Relaxed structures from a DFT study of interstitial Te inside the layer in free-standing monolayer 2H-MoTe2

They can include metastable forms and reference structures, such as a clean host or a free molecule. Learned potentials proposed many of the starting structures, and made any amorphous part.

A slab (Mo36Te73), relaxed in HSE06:
109
Lattice="21.0747 0 0 -10.5374 18.2512 0 0 0 20" pbc="T T F"
Te 9.242 16.971 7.732
Te 15.785 5.288 8.123
Te 1.556 17.146 8.123
Te 3.523 2.035 8.195
Te 7.026 2.034 8.217
Te 10.55 2.014 8.222
Te 17.568 2.29 8.221
Te 1.744 5.065 8.234
Te 5.269 5.072 8.216
Te 8.788 5.066 8.216
Te 12.312 5.066 8.223
Te -1.751 5.194 8.162
Te 0.011 8.142 8.208
Te 3.519 8.108 8.205
Te 7.023 8.111 8.216
Te 10.533 8.108 8.217
Te -3.503 8.182 8.217
Te 14.034 8.166 8.199
Te 1.736 11.129 8.208
Te 8.78 11.142 8.195
Te 12.317 11.139 8.204
Te -5.258 11.162 8.205
Te -1.766 11.159 8.189
Te 5.266 11.167 8.234
Te 3.407 14.129 8.161
Te 10.654 14.108 8.224
Te -6.955 14.155 8.176
Te -3.515 14.181 8.205
Te -0.056 14.152 8.217
Te 5.044 17.102 8.22
Te -8.647 17.18 8.225
Te -5.244 17.224 8.204
Te -1.812 17.223 8.199
Te -0.032 1.979 8.285
Te 14.135 1.979 8.294
Te 7.051 14.248 8.285
Mo 3.582 0.018 10.001
Mo 16.107 0.84 10
Mo 1.785 3.014 10.001
Mo 5.265 3.042 10.001
Mo 8.79 3.036 10.001
Mo 12.312 3.031 10.001
Mo -1.713 3.263 10.001
Mo 15.826 3.438 10.001
Mo -0.024 6.133 10.001
Mo 3.515 6.093 10.001
Mo 7.03 6.081 10.001
Mo 10.547 6.079 10.001
Mo -3.523 6.165 10.001
Mo 14.053 6.167 10.001
Mo 1.769 9.118 10.001
Mo 5.262 9.119 10.001
Mo 8.779 9.129 10.001
Mo 12.292 9.138 10.001
Mo -5.281 9.16 10.001
Mo -1.739 9.172 10.001
Mo -0.032 12.13 10.001
Mo 10.556 12.099 10.001
Mo -7 12.17 10.001
Mo -3.504 12.163 10.001
Mo 3.457 12.164 10.001
Mo 7.063 12.157 10.001
Mo -8.652 15.134 10.001
Mo 5.098 15.062 10.001
Mo -5.259 15.187 10.001
Mo -1.792 15.202 10.001
Mo 1.681 15.177 10.001
Mo 8.977 15.269 10.001
Te 7.891 17.751 9.999
Mo 3.179 18.037 10.001
Mo 10.583 18.053 10.001
Mo -3.524 18.246 10.001
Mo -0.071 18.207 10.001
Te -0.032 1.98 11.716
Te 14.135 1.979 11.707
Te 7.051 14.248 11.716
Te 3.523 2.035 11.806
Te 7.026 2.034 11.784
Te 10.55 2.014 11.779
Te 17.568 2.29 11.78
Te 1.744 5.065 11.767
Te 5.269 5.072 11.786
Te 8.787 5.066 11.786
Te 12.312 5.066 11.779
Te -1.751 5.194 11.84
Te 0.011 8.142 11.794
Te 3.519 8.108 11.797
Te 7.023 8.111 11.786
Te 10.533 8.108 11.784
Te -3.503 8.182 11.785
Te 14.034 8.166 11.803
Te 1.736 11.129 11.794
Te 8.78 11.142 11.806
Te 12.317 11.139 11.797
Te -5.258 11.162 11.797
Te -1.766 11.159 11.813
Te 5.266 11.167 11.767
Te 3.407 14.129 11.84
Te 10.654 14.108 11.777
Te -6.955 14.155 11.826
Te -3.515 14.181 11.797
Te -0.056 14.152 11.785
Te 5.044 17.102 11.781
Te -8.647 17.18 11.777
Te -5.244 17.224 11.798
Te -1.812 17.223 11.803
Te 15.785 5.288 11.879
Te 1.557 17.146 11.878
Te 9.24 16.972 12.268

A slab (Mo36Te73), relaxed in HSE06:
109
Lattice="21.0747 0 0 -10.5374 18.2512 0 0 0 20" pbc="T T F"
Te 9.266 16.957 7.729
Te -1.757 5.22 8.136
Te 15.794 5.277 8.124
Te 3.38 14.121 8.136
Te 1.569 17.143 8.124
Te 3.52 2.038 8.193
Te 7.026 2.037 8.216
Te 10.551 2.018 8.221
Te 17.582 2.276 8.221
Te 1.741 5.071 8.229
Te 5.265 5.073 8.219
Te 8.785 5.068 8.215
Te 12.308 5.062 8.221
Te 0.011 8.143 8.21
Te 3.516 8.109 8.203
Te 7.02 8.113 8.219
Te 10.53 8.105 8.216
Te -3.506 8.188 8.211
Te 14.034 8.153 8.205
Te 1.734 11.128 8.21
Te 8.776 11.142 8.194
Te 12.317 11.133 8.211
Te -5.255 11.158 8.204
Te -1.766 11.158 8.192
Te 5.259 11.165 8.229
Te -6.941 14.147 8.173
Te 10.672 14.101 8.219
Te -3.51 14.181 8.205
Te -0.064 14.15 8.211
Te 5.063 17.095 8.22
Te -8.633 17.168 8.22
Te -5.24 17.227 8.211
Te -1.801 17.23 8.205
Te -0.038 1.972 8.313
Te 14.145 1.971 8.3
Te 7.054 14.256 8.314
Mo 3.58 0.024 10.001
Mo 7.022 0.003 10.002
Mo 16.126 0.828 10
Mo 1.798 3.033 10.001
Mo 5.265 3.04 10.001
Mo 8.792 3.037 10.001
Mo 12.309 3.033 10.001
Mo -1.715 3.334 10.001
Mo 15.848 3.433 10.001
Mo -0.024 6.131 10.001
Mo 3.508 6.098 10.001
Mo 7.029 6.081 10.001
Mo 10.547 6.077 10.001
Mo 14.049 6.142 10.001
Mo -3.525 6.179 10.001
Mo 1.768 9.119 10.001
Mo 5.254 9.123 10.001
Mo 8.782 9.13 10.001
Mo 12.289 9.126 10.002
Mo -5.279 9.156 10.001
Mo -1.744 9.168 10.001
Mo -0.032 12.135 10.001
Mo 7.053 12.136 10.001
Mo 10.551 12.097 10.001
Mo -6.992 12.166 10.002
Mo -3.504 12.162 10.002
Mo 3.459 12.164 10.001
Mo 5.034 15.028 10.001
Mo -8.631 15.122 10.002
Mo -5.252 15.182 10.002
Mo -1.789 15.202 10.002
Mo 1.665 15.171 10.001
Mo 9.014 15.272 10.001
Te 7.91 17.738 9.997
Mo 3.194 18.017 10.001
Mo 10.597 18.02 10.001
Mo -0.052 18.222 10.001
Te -0.038 1.973 11.689
Te 14.146 1.971 11.702
Te 7.054 14.256 11.688
Te 3.52 2.038 11.809
Te 7.026 2.037 11.787
Te 10.551 2.018 11.782
Te 17.583 2.274 11.779
Te 1.742 5.071 11.773
Te 5.265 5.073 11.784
Te 8.785 5.067 11.787
Te 12.309 5.062 11.782
Te 0.011 8.142 11.793
Te 3.516 8.109 11.799
Te 7.02 8.113 11.783
Te 10.53 8.105 11.787
Te -3.506 8.188 11.792
Te 14.034 8.153 11.798
Te 1.734 11.128 11.793
Te 8.777 11.142 11.809
Te 12.317 11.133 11.792
Te -5.255 11.157 11.799
Te -1.766 11.158 11.811
Te 5.259 11.165 11.774
Te -6.942 14.147 11.83
Te 10.671 14.101 11.784
Te -3.51 14.181 11.799
Te -0.064 14.151 11.792
Te 5.065 17.096 11.78
Te -8.634 17.168 11.783
Te -5.24 17.227 11.792
Te -1.801 17.23 11.798
Te -1.758 5.22 11.866
Te 15.794 5.277 11.879
Te 3.381 14.121 11.867
Te 1.57 17.143 11.878
Te 9.26 16.961 12.271

A slab (Mo36Te73, charge -1, net moment 1 μB), relaxed in r2SCAN+rVV10:
109
Lattice="21.2375 0 0 -10.6187 18.3922 0 0 0 20" pbc="T T F"
Te 9.313 17.097 7.71
Te -1.76 5.257 8.119
Te 15.926 5.331 8.107
Te 3.412 14.22 8.124
Te 1.576 17.257 8.107
Te 3.54 2.049 8.184
Te 7.083 2.042 8.206
Te 10.638 1.994 8.217
Te 17.711 2.304 8.216
Te 1.759 5.106 8.219
Te 5.316 5.102 8.209
Te 8.876 5.089 8.207
Te 12.448 5.098 8.237
Te 0.013 8.203 8.198
Te 3.55 8.164 8.194
Te 7.087 8.164 8.212
Te 10.624 8.161 8.205
Te 14.151 8.247 8.175
Te -3.534 8.253 8.214
Te -1.782 11.245 8.179
Te 1.749 11.208 8.2
Te 5.303 11.243 8.218
Te 8.845 11.226 8.185
Te 12.41 11.226 8.202
Te -5.3 11.257 8.188
Te 10.735 14.216 8.209
Te -7.013 14.265 8.163
Te -3.552 14.286 8.19
Te -0.069 14.255 8.209
Te 5.096 17.223 8.221
Te -8.719 17.31 8.212
Te -1.834 17.341 8.183
Te -5.292 17.356 8.199
Te -0.052 1.987 8.304
Te 14.27 1.971 8.289
Te 7.104 14.364 8.301
Mo 3.6 0.022 9.998
Mo 16.248 0.842 9.998
Mo 8.862 3.042 9.997
Mo 12.404 3.021 9.997
Mo 1.802 3.052 9.998
Mo 5.304 3.052 9.997
Mo -1.733 3.366 9.998
Mo 15.956 3.483 9.997
Mo 3.544 6.135 9.997
Mo 7.099 6.113 9.997
Mo 10.64 6.124 9.997
Mo -3.53 6.208 9.997
Mo -0.021 6.177 9.997
Mo 14.224 6.26 9.997
Mo -1.75 9.244 9.997
Mo 1.784 9.182 9.997
Mo 5.304 9.185 9.997
Mo 8.86 9.197 9.997
Mo 12.394 9.201 9.997
Mo -5.334 9.253 9.997
Mo -0.034 12.219 9.997
Mo 3.488 12.249 9.997
Mo 7.105 12.227 9.998
Mo 10.629 12.195 9.998
Mo -7.049 12.27 9.997
Mo -3.537 12.258 9.997
Mo 5.074 15.13 9.998
Mo -8.719 15.247 9.998
Mo -5.305 15.297 9.997
Mo -1.826 15.313 9.997
Mo 1.693 15.277 9.997
Mo 9.068 15.401 9.999
Te 7.948 17.881 10.001
Mo 3.194 18.151 9.997
Mo 10.655 18.159 9.999
Mo -0.072 18.293 9.997
Mo -3.549 18.382 9.997
Te -0.052 1.988 11.693
Te 14.269 1.972 11.706
Te 7.103 14.364 11.695
Te 3.541 2.05 11.811
Te 7.084 2.042 11.787
Te 10.638 1.994 11.776
Te 17.711 2.304 11.779
Te 1.759 5.106 11.775
Te 5.316 5.102 11.784
Te 8.876 5.089 11.786
Te 12.448 5.098 11.756
Te 0.013 8.203 11.795
Te 3.55 8.164 11.799
Te 7.087 8.164 11.782
Te 10.624 8.161 11.789
Te 14.151 8.247 11.819
Te -3.534 8.253 11.779
Te -1.782 11.245 11.814
Te 1.749 11.207 11.794
Te 5.303 11.242 11.776
Te 8.845 11.226 11.81
Te 12.41 11.226 11.792
Te -5.299 11.257 11.805
Te 10.736 14.215 11.787
Te -7.012 14.264 11.832
Te -3.551 14.286 11.803
Te -0.069 14.255 11.784
Te 5.094 17.222 11.774
Te -8.718 17.309 11.785
Te -1.834 17.341 11.81
Te -5.291 17.356 11.795
Te -1.76 5.258 11.875
Te 15.926 5.332 11.887
Te 3.411 14.22 11.87
Te 1.576 17.257 11.887
Te 9.314 17.096 12.29

A slab (Mo36Te73, charge -1, net moment 3 μB), relaxed in r2SCAN+rVV10:
109
Lattice="21.2375 0 0 -10.6187 18.3922 0 0 0 20" pbc="T T F"
Te 9.313 17.097 7.712
Te -1.764 5.26 8.123
Te 15.928 5.329 8.106
Te 3.408 14.218 8.123
Te 1.576 17.254 8.106
Te 3.543 2.047 8.186
Te 7.086 2.041 8.207
Te 10.645 1.993 8.227
Te 17.715 2.298 8.221
Te 1.759 5.106 8.22
Te 5.317 5.101 8.212
Te 8.876 5.088 8.209
Te 12.442 5.103 8.229
Te 0.015 8.202 8.2
Te 3.55 8.163 8.196
Te 7.086 8.164 8.213
Te 10.621 8.162 8.207
Te 14.15 8.24 8.183
Te -3.534 8.254 8.212
Te -1.783 11.243 8.183
Te 1.75 11.207 8.201
Te 5.303 11.242 8.219
Te 8.844 11.227 8.186
Te 12.408 11.225 8.202
Te -5.301 11.254 8.19
Te 10.735 14.215 8.21
Te -7.013 14.262 8.165
Te -3.552 14.284 8.19
Te -0.07 14.254 8.212
Te 5.094 17.222 8.221
Te -8.717 17.308 8.211
Te -1.835 17.338 8.184
Te -5.291 17.354 8.202
Te -0.048 1.988 8.305
Te 14.272 1.974 8.294
Te 7.1 14.367 8.305
Mo 3.599 0.019 9.999
Mo 16.244 0.835 10
Mo 5.307 3.05 9.998
Mo 8.861 3.042 9.998
Mo 12.411 3.044 9.999
Mo 1.807 3.053 9.999
Mo -1.725 3.369 9.999
Mo 15.965 3.487 9.999
Mo 3.543 6.134 9.998
Mo 7.1 6.113 9.998
Mo 10.641 6.124 9.998
Mo -3.538 6.216 9.999
Mo -0.019 6.175 9.998
Mo 14.218 6.242 9.999
Mo -5.33 9.249 9.998
Mo -1.751 9.24 9.998
Mo 1.785 9.183 9.998
Mo 5.304 9.184 9.998
Mo 8.858 9.198 9.998
Mo 12.39 9.202 9.998
Mo -0.032 12.217 9.998
Mo 3.488 12.249 9.998
Mo 7.104 12.228 9.999
Mo 10.628 12.194 9.999
Mo -7.051 12.266 9.998
Mo -3.539 12.257 9.998
Mo 5.066 15.13 9.999
Mo -8.72 15.247 9.998
Mo -5.304 15.293 9.998
Mo -1.829 15.311 9.998
Mo 1.693 15.276 9.999
Mo 9.068 15.401 9.999
Te 7.949 17.884 10.001
Mo 3.19 18.144 9.999
Mo 10.659 18.158 9.999
Mo -0.071 18.28 9.998
Mo -3.548 18.381 9.998
Te -0.048 1.988 11.693
Te 14.272 1.974 11.704
Te 7.1 14.367 11.693
Te 3.543 2.047 11.811
Te 7.086 2.041 11.79
Te 10.644 1.993 11.77
Te 17.715 2.299 11.778
Te 1.759 5.106 11.777
Te 5.317 5.101 11.784
Te 8.876 5.088 11.788
Te 12.442 5.103 11.768
Te 0.015 8.202 11.796
Te 3.55 8.163 11.801
Te 7.086 8.164 11.784
Te 10.621 8.162 11.79
Te 14.15 8.24 11.814
Te -3.534 8.254 11.785
Te -1.783 11.243 11.814
Te 1.75 11.207 11.796
Te 5.303 11.242 11.778
Te 8.844 11.227 11.811
Te 12.408 11.225 11.794
Te -5.301 11.255 11.806
Te 10.735 14.214 11.787
Te -7.013 14.262 11.832
Te -3.552 14.284 11.806
Te -0.07 14.254 11.785
Te 5.093 17.221 11.778
Te -8.717 17.308 11.787
Te -1.835 17.338 11.813
Te -5.291 17.354 11.795
Te -1.764 5.26 11.874
Te 15.928 5.329 11.892
Te 3.408 14.218 11.874
Te 1.575 17.254 11.891
Te 9.315 17.096 12.288

A slab (Mo36Te73, charge -1, net moment 3 μB), relaxed in HSE06:
109
Lattice="21.0747 0 0 -10.5374 18.2512 0 0 0 20" pbc="T T F"
Te 9.25 16.967 7.731
Te -1.747 5.234 8.126
Te 15.809 5.305 8.117
Te 3.375 14.106 8.126
Te 1.554 17.117 8.116
Te 3.519 2.038 8.191
Te 7.033 2.029 8.215
Te 10.563 1.975 8.24
Te 17.578 2.299 8.243
Te 1.748 5.073 8.23
Te 5.28 5.066 8.222
Te 8.812 5.052 8.215
Te 12.352 5.075 8.24
Te 0.016 8.148 8.209
Te 3.525 8.105 8.202
Te 7.034 8.104 8.222
Te 10.541 8.105 8.216
Te -3.506 8.202 8.221
Te 14.042 8.191 8.186
Te 1.733 11.122 8.209
Te 8.776 11.143 8.192
Te 12.312 11.145 8.213
Te -5.26 11.176 8.199
Te -1.77 11.162 8.188
Te 5.262 11.159 8.231
Te -0.075 14.146 8.221
Te 10.658 14.109 8.218
Te -6.957 14.156 8.169
Te -3.528 14.178 8.199
Te 5.043 17.088 8.242
Te -8.646 17.176 8.219
Te -5.252 17.226 8.213
Te -1.829 17.205 8.187
Te -0.044 1.978 8.314
Te 14.169 1.959 8.297
Te 7.046 14.259 8.315
Mo 3.569 0.027 10
Mo 16.115 0.836 10
Mo 1.799 3.034 10
Mo 5.267 3.029 10
Mo 8.793 3.024 10
Mo 12.318 3.029 10
Mo -1.7 3.366 10
Mo 15.832 3.476 10
Mo -0.016 6.139 10
Mo 3.519 6.095 10
Mo 7.051 6.069 10
Mo 10.559 6.083 10
Mo -3.506 6.181 10
Mo 14.115 6.218 10
Mo 1.775 9.115 10
Mo 5.263 9.115 10
Mo 8.792 9.134 10
Mo 12.298 9.136 10
Mo -5.291 9.187 10
Mo -1.737 9.179 10
Mo -0.037 12.125 10
Mo 7.054 12.135 10
Mo 10.543 12.106 10
Mo -6.996 12.182 10
Mo -3.509 12.166 10
Mo 3.456 12.155 10
Mo 5.015 15 10
Mo -8.644 15.13 9.999
Mo -5.267 15.178 10
Mo -1.821 15.198 10
Mo 1.675 15.155 10
Mo 9.003 15.283 9.999
Te 7.89 17.751 10.001
Mo 3.15 18.01 10
Mo 10.584 18.023 10
Mo -0.083 18.129 10
Mo -3.519 18.244 10
Te -0.044 1.978 11.685
Te 14.168 1.959 11.702
Te 7.046 14.259 11.685
Te 3.519 2.038 11.808
Te 7.033 2.029 11.784
Te 10.563 1.975 11.76
Te 17.579 2.299 11.757
Te 1.748 5.073 11.769
Te 5.28 5.066 11.777
Te 8.812 5.052 11.785
Te 12.352 5.075 11.76
Te 0.016 8.148 11.791
Te 3.525 8.105 11.797
Te 7.034 8.104 11.778
Te 10.541 8.105 11.784
Te -3.506 8.202 11.778
Te 14.042 8.191 11.813
Te 1.733 11.122 11.79
Te 8.776 11.143 11.808
Te 12.312 11.145 11.786
Te -5.261 11.176 11.8
Te -1.77 11.162 11.812
Te 5.262 11.159 11.769
Te -0.075 14.146 11.779
Te 10.658 14.109 11.781
Te -6.957 14.156 11.83
Te -3.528 14.178 11.8
Te 5.043 17.088 11.758
Te -8.646 17.176 11.78
Te -5.252 17.226 11.786
Te -1.829 17.205 11.813
Te -1.747 5.234 11.874
Te 15.809 5.305 11.883
Te 3.375 14.106 11.874
Te 1.554 17.117 11.883
Te 9.251 16.966 12.269

A slab (Mo36Te73, charge -1, net moment 1 μB), relaxed in HSE06:
109
Lattice="21.0747 0 0 -10.5374 18.2512 0 0 0 20" pbc="T T F"
Te 9.251 16.967 7.731
Te -1.744 5.233 8.124
Te 15.806 5.303 8.121
Te 3.376 14.104 8.124
Te 1.552 17.12 8.121
Te 3.519 2.039 8.19
Te 7.033 2.029 8.217
Te 10.564 1.975 8.242
Te 17.58 2.3 8.244
Te 1.748 5.073 8.232
Te 5.28 5.067 8.222
Te 8.812 5.052 8.215
Te 12.353 5.073 8.241
Te 0.015 8.149 8.209
Te 3.525 8.105 8.202
Te 7.034 8.104 8.222
Te 10.541 8.104 8.217
Te -3.507 8.199 8.224
Te 14.042 8.192 8.183
Te 1.731 11.122 8.209
Te 8.775 11.143 8.19
Te 12.312 11.144 8.215
Te -5.26 11.175 8.2
Te -1.77 11.161 8.187
Te 5.261 11.16 8.233
Te -0.074 14.147 8.224
Te 10.661 14.108 8.218
Te -6.956 14.156 8.168
Te -3.527 14.177 8.2
Te 5.04 17.086 8.243
Te -8.645 17.176 8.219
Te -5.252 17.226 8.215
Te -1.831 17.204 8.183
Te -0.044 1.978 8.315
Te 14.169 1.958 8.293
Te 7.047 14.261 8.317
Mo 3.568 0.029 10
Mo 16.118 0.833 10
Mo 1.799 3.032 10
Mo 5.266 3.03 10
Mo 8.794 3.025 10
Mo 12.328 3.023 10
Mo -1.701 3.366 10
Mo 15.824 3.466 10
Mo -0.019 6.141 10
Mo 3.52 6.096 10
Mo 7.051 6.069 10
Mo 10.558 6.081 10
Mo -3.501 6.175 10
Mo 14.111 6.224 10
Mo 1.775 9.115 10
Mo 5.262 9.114 10
Mo 8.791 9.134 10
Mo 12.3 9.134 10
Mo -5.295 9.187 10
Mo -1.737 9.181 10
Mo -0.039 12.123 10
Mo 7.056 12.136 10
Mo 10.541 12.105 10
Mo -6.995 12.183 10
Mo -3.509 12.165 10
Mo 3.452 12.156 10
Mo 5.012 15 10
Mo -8.642 15.129 10
Mo -5.267 15.176 10
Mo -1.823 15.201 10
Mo 1.682 15.153 10
Mo 9.008 15.282 10
Te 7.892 17.747 10
Mo 3.153 18.023 10
Mo 10.585 18.024 10
Mo -0.092 18.128 10
Mo -3.517 18.242 10
Te -0.044 1.978 11.685
Te 14.169 1.959 11.707
Te 7.047 14.262 11.683
Te 3.519 2.039 11.81
Te 7.033 2.029 11.783
Te 10.564 1.975 11.758
Te 17.58 2.3 11.756
Te 1.748 5.073 11.768
Te 5.28 5.067 11.778
Te 8.812 5.052 11.785
Te 12.353 5.073 11.758
Te 0.015 8.149 11.791
Te 3.525 8.105 11.798
Te 7.034 8.104 11.778
Te 10.541 8.104 11.783
Te -3.507 8.199 11.776
Te 14.042 8.192 11.817
Te 1.731 11.122 11.792
Te 8.776 11.143 11.81
Te 12.312 11.144 11.786
Te -5.26 11.175 11.801
Te -1.771 11.161 11.814
Te 5.262 11.16 11.768
Te -0.074 14.147 11.776
Te 10.66 14.108 11.782
Te -6.956 14.156 11.832
Te -3.528 14.177 11.801
Te 5.04 17.086 11.757
Te -8.645 17.176 11.781
Te -5.252 17.227 11.786
Te -1.831 17.204 11.818
Te -1.744 5.232 11.876
Te 15.806 5.303 11.879
Te 3.376 14.104 11.877
Te 1.552 17.12 11.879
Te 9.251 16.967 12.269

A slab (Mo36Te73, charge -2, net moment 2 μB), relaxed in r2SCAN+rVV10:
109
Lattice="21.2375 0 0 -10.6187 18.3922 0 0 0 20" pbc="T T F"
Te 9.254 17.126 7.65
Te -1.755 5.247 8.12
Te 15.927 5.323 8.105
Te 3.423 14.214 8.118
Te 1.58 17.256 8.105
Te 3.54 2.046 8.194
Te 7.086 2.039 8.205
Te 10.651 1.992 8.224
Te 17.725 2.292 8.219
Te 1.758 5.126 8.196
Te 5.31 5.105 8.21
Te 8.874 5.09 8.207
Te 12.444 5.1 8.223
Te -3.534 8.247 8.21
Te 0.008 8.203 8.197
Te 3.542 8.166 8.191
Te 7.078 8.168 8.21
Te 10.621 8.164 8.204
Te 14.151 8.241 8.178
Te -1.786 11.243 8.173
Te 1.744 11.21 8.197
Te 5.28 11.23 8.192
Te 8.843 11.233 8.197
Te 12.413 11.224 8.185
Te -5.303 11.258 8.188
Te 10.72 14.216 8.2
Te -7.035 14.275 8.175
Te -3.557 14.283 8.189
Te -0.064 14.256 8.211
Te 5.103 17.215 8.218
Te -8.725 17.323 8.199
Te -5.289 17.35 8.187
Te -1.836 17.336 8.177
Te -0.023 1.958 8.33
Te 14.278 1.969 8.285
Te 7.134 14.358 8.33
Mo 3.622 0.005 9.996
Mo 16.252 0.829 9.995
Mo 8.866 3.04 9.993
Mo 12.429 3.039 9.993
Mo 1.822 3.111 9.996
Mo 5.312 3.056 9.994
Mo -1.723 3.359 9.996
Mo 15.958 3.471 9.994
Mo 3.53 6.143 9.994
Mo 7.094 6.117 9.993
Mo 10.645 6.121 9.993
Mo -3.532 6.205 9.994
Mo -0.015 6.177 9.994
Mo 14.213 6.243 9.993
Mo -5.329 9.247 9.993
Mo -1.755 9.245 9.993
Mo 1.778 9.185 9.993
Mo 5.287 9.189 9.994
Mo 8.854 9.191 9.994
Mo 12.394 9.208 9.993
Mo -0.041 12.215 9.993
Mo 3.487 12.243 9.994
Mo 7.051 12.182 9.995
Mo 10.658 12.182 9.995
Mo -7.061 12.258 9.994
Mo -3.535 12.253 9.993
Mo 5.071 15.132 9.996
Mo -8.754 15.27 9.997
Mo -5.302 15.305 9.994
Mo -1.828 15.311 9.993
Mo 1.707 15.274 9.993
Mo 9.112 15.461 9.999
Te 7.957 17.88 10.002
Mo 10.631 18.089 9.999
Mo 3.199 18.154 9.994
Mo -0.075 18.279 9.993
Mo -3.551 18.374 9.993
Te -0.022 1.961 11.665
Te 14.277 1.97 11.703
Te 7.132 14.356 11.664
Te 3.542 2.047 11.797
Te 7.087 2.039 11.782
Te 10.651 1.992 11.761
Te 17.723 2.295 11.772
Te 1.759 5.128 11.794
Te 5.311 5.105 11.777
Te 8.874 5.089 11.779
Te 12.443 5.1 11.763
Te -3.534 8.247 11.776
Te 0.008 8.204 11.79
Te 3.542 8.166 11.797
Te 7.078 8.168 11.777
Te 10.621 8.163 11.782
Te 14.151 8.24 11.807
Te -1.786 11.243 11.813
Te 1.743 11.21 11.789
Te 5.279 11.229 11.797
Te 8.843 11.231 11.792
Te 12.415 11.222 11.803
Te -5.302 11.257 11.798
Te 10.723 14.213 11.794
Te -7.032 14.273 11.815
Te -3.556 14.282 11.798
Te -0.065 14.255 11.775
Te 5.099 17.215 11.773
Te -8.721 17.321 11.795
Te -5.287 17.35 11.802
Te -1.835 17.336 11.808
Te -1.756 5.25 11.87
Te 15.927 5.324 11.881
Te 3.42 14.213 11.87
Te 1.579 17.256 11.881
Te 9.255 17.125 12.35

A slab (Mo36Te73, charge -2), relaxed in r2SCAN+rVV10:
109
Lattice="21.2375 0 0 -10.6187 18.3922 0 0 0 20" pbc="T T F"
Te 9.186 17.168 7.598
Te 15.912 5.32 8.113
Te 1.592 17.277 8.115
Te 3.545 2.046 8.202
Te 7.081 2.044 8.216
Te 10.642 2.022 8.217
Te 17.717 2.297 8.205
Te 1.755 5.122 8.201
Te 5.3 5.113 8.214
Te 8.858 5.1 8.214
Te 12.417 5.098 8.217
Te -1.759 5.227 8.153
Te -3.528 8.243 8.213
Te 0.006 8.202 8.205
Te 3.535 8.17 8.196
Te 7.066 8.17 8.215
Te 10.619 8.167 8.217
Te 14.147 8.23 8.199
Te -1.78 11.249 8.18
Te 1.754 11.22 8.208
Te 5.286 11.23 8.193
Te 8.847 11.216 8.199
Te 12.418 11.224 8.171
Te -5.305 11.261 8.205
Te 3.459 14.237 8.155
Te 10.689 14.21 8.216
Te -7.058 14.289 8.195
Te -3.552 14.292 8.202
Te -0.046 14.263 8.214
Te 5.123 17.23 8.206
Te -8.734 17.34 8.195
Te -5.288 17.35 8.18
Te -1.821 17.353 8.2
Te -0.009 1.945 8.329
Te 14.257 1.987 8.293
Te 7.172 14.339 8.332
Mo 3.644 0.008 10
Mo 16.251 0.842 10
Mo 12.42 3.047 10.001
Mo 1.825 3.108 10
Mo 5.309 3.069 10
Mo 8.868 3.051 10.001
Mo -1.732 3.292 10
Mo 15.959 3.46 10.001
Mo 3.52 6.148 10.001
Mo 7.079 6.123 10.001
Mo 10.638 6.115 10.001
Mo -3.548 6.204 10.001
Mo -0.016 6.173 10.001
Mo 14.174 6.207 10.001
Mo -5.315 9.235 10.001
Mo -1.753 9.249 10.001
Mo 1.778 9.189 10.001
Mo 5.277 9.195 10.001
Mo 8.841 9.184 10.001
Mo 12.395 9.226 10.001
Mo 10.667 12.131 10.001
Mo -0.033 12.224 10.001
Mo 3.507 12.25 10.001
Mo 7.062 12.158 10
Mo -3.527 12.258 10.001
Mo 14.157 12.25 10.001
Mo 5.148 15.183 10
Mo -8.794 15.301 10
Mo -5.301 15.325 10.001
Mo -1.804 15.313 10.001
Mo 1.714 15.295 10.001
Mo 9.116 15.526 10
Te 7.965 17.905 10.001
Mo 10.612 18.059 10
Mo 3.228 18.166 10.001
Mo -0.052 18.339 10.001
Mo -3.562 18.375 10.001
Te -0.009 1.944 11.671
Te 14.257 1.987 11.708
Te 7.172 14.339 11.669
Te 3.545 2.046 11.798
Te 7.081 2.044 11.786
Te 10.643 2.022 11.784
Te 17.717 2.297 11.795
Te 1.755 5.122 11.799
Te 5.3 5.112 11.787
Te 8.858 5.1 11.787
Te 12.417 5.098 11.785
Te -1.759 5.227 11.848
Te -3.528 8.243 11.788
Te 0.006 8.202 11.796
Te 3.535 8.17 11.805
Te 7.066 8.17 11.787
Te 10.619 8.167 11.784
Te 14.147 8.23 11.803
Te -1.78 11.249 11.822
Te 1.754 11.22 11.794
Te 5.286 11.23 11.808
Te 8.847 11.217 11.802
Te 12.418 11.224 11.83
Te -5.305 11.261 11.797
Te 3.459 14.237 11.847
Te 10.688 14.21 11.784
Te -7.058 14.289 11.806
Te -3.553 14.292 11.799
Te -0.046 14.263 11.788
Te 5.123 17.23 11.795
Te -8.734 17.341 11.806
Te -5.289 17.35 11.822
Te -1.821 17.353 11.801
Te 15.912 5.32 11.889
Te 1.592 17.277 11.886
Te 9.187 17.167 12.402
